Relaxed structures: In0.5625Ga0.4375As/In0.25Al0.75As0.8125Sb0.1875 on InP(001)

Each layer is strained to the substrate's lattice, and an alloy is one quasirandom cell.

A superlattice of the two layers (Al17As43Ga11In20Sb5), relaxed in r2SCAN:
96
Lattice="8.3226 0 0 0 8.3226 0 0 0 35.1917" pbc="T T T"
Ga 4.214 4.219 0.739
In 8.295 4.296 0.75
In 4.178 8.28 0.824
In 0.001 8.196 0.864
As 2.188 4.267 2.155
As 6.157 4.204 2.269
As 2.099 8.209 2.389
As 6.238 8.298 2.444
In 2.093 2.149 3.715
Ga 6.234 2.143 3.693
Ga 2.123 6.163 3.714
Ga 6.214 6.192 3.737
As 0.008 6.13 5.047
As 4.165 6.144 5.109
As 4.277 2.18 5.171
As 8.212 2.187 5.15
Ga 4.2 4.188 6.581
Ga 8.286 4.197 6.559
In 4.197 8.299 6.594
In 8.284 8.285 6.578
As 2.077 4.161 7.873
As 6.248 4.262 7.99
As 2.083 0.011 8.092
As 6.235 8.219 8.206
Ga 6.234 6.172 9.549
In 6.232 2.146 9.562
In 2.095 2.157 9.56
In 2.094 6.177 9.551
As 4.274 6.112 11.038
As 8.214 6.198 10.982
As 0.002 2.102 11.101
As 4.164 2.21 11.159
In 4.206 8.287 12.515
Ga 4.201 4.2 12.597
In 8.287 4.188 12.644
In 8.262 8.277 12.569
As 2.198 4.266 14.032
As 2.095 8.203 14.027
As 6.123 4.149 14.144
As 6.207 0.01 14.19
In 2.131 2.058 15.472
Ga 6.191 6.23 15.495
Ga 2.127 6.252 15.481
Ga 6.171 2.088 15.558
As 8.318 6.233 16.76
As 8.239 2.075 16.875
As 4.161 6.267 16.925
As 4.22 2.046 17.083
Al 4.099 4.213 18.298
In 0.045 4.193 18.378
Al 4.187 8.256 18.417
In 8.264 8.277 18.406
As 2.211 4.284 19.832
As 2.172 8.187 19.802
Sb 6.109 4.185 19.957
As 6.117 8.263 19.973
In 2.212 2.056 21.221
Al 2.135 6.256 21.324
Al 6.074 1.971 21.366
Al 6.197 6.314 21.487
As 0.051 6.196 22.709
Sb 8.268 2.141 22.769
As 4.114 6.278 22.848
As 4.197 2.04 22.927
Al 4.076 4.178 24.194
Al 0.109 4.285 24.254
Al 4.145 8.302 24.3
In 0.014 8.233 24.37
As 2.114 4.179 25.706
Sb 6.228 4.187 25.708
As 2.208 8.314 25.789
As 6.114 8.305 25.791
Al 2.12 2.076 27.102
Al 2.135 6.251 27.118
Al 6.193 2 27.2
Al 6.185 6.329 27.217
As 0.027 2.032 28.419
As 0.021 6.295 28.405
As 4.118 2.064 28.605
As 4.134 6.262 28.585
In 0.066 4.171 29.921
Al 4.086 4.189 29.92
Al 4.135 8.295 30.007
In 0.012 8.316 30.077
As 2.19 4.285 31.442
Sb 6.144 4.161 31.521
As 2.216 8.22 31.507
As 6.094 8.306 31.523
In 2.237 2.111 32.902
Al 6.081 1.974 32.971
Al 2.146 6.234 32.958
Al 6.204 6.332 33.005
As 0.016 6.289 34.251
Sb 8.255 2.044 34.392
As 4.174 6.182 34.419
As 4.246 2.154 34.57
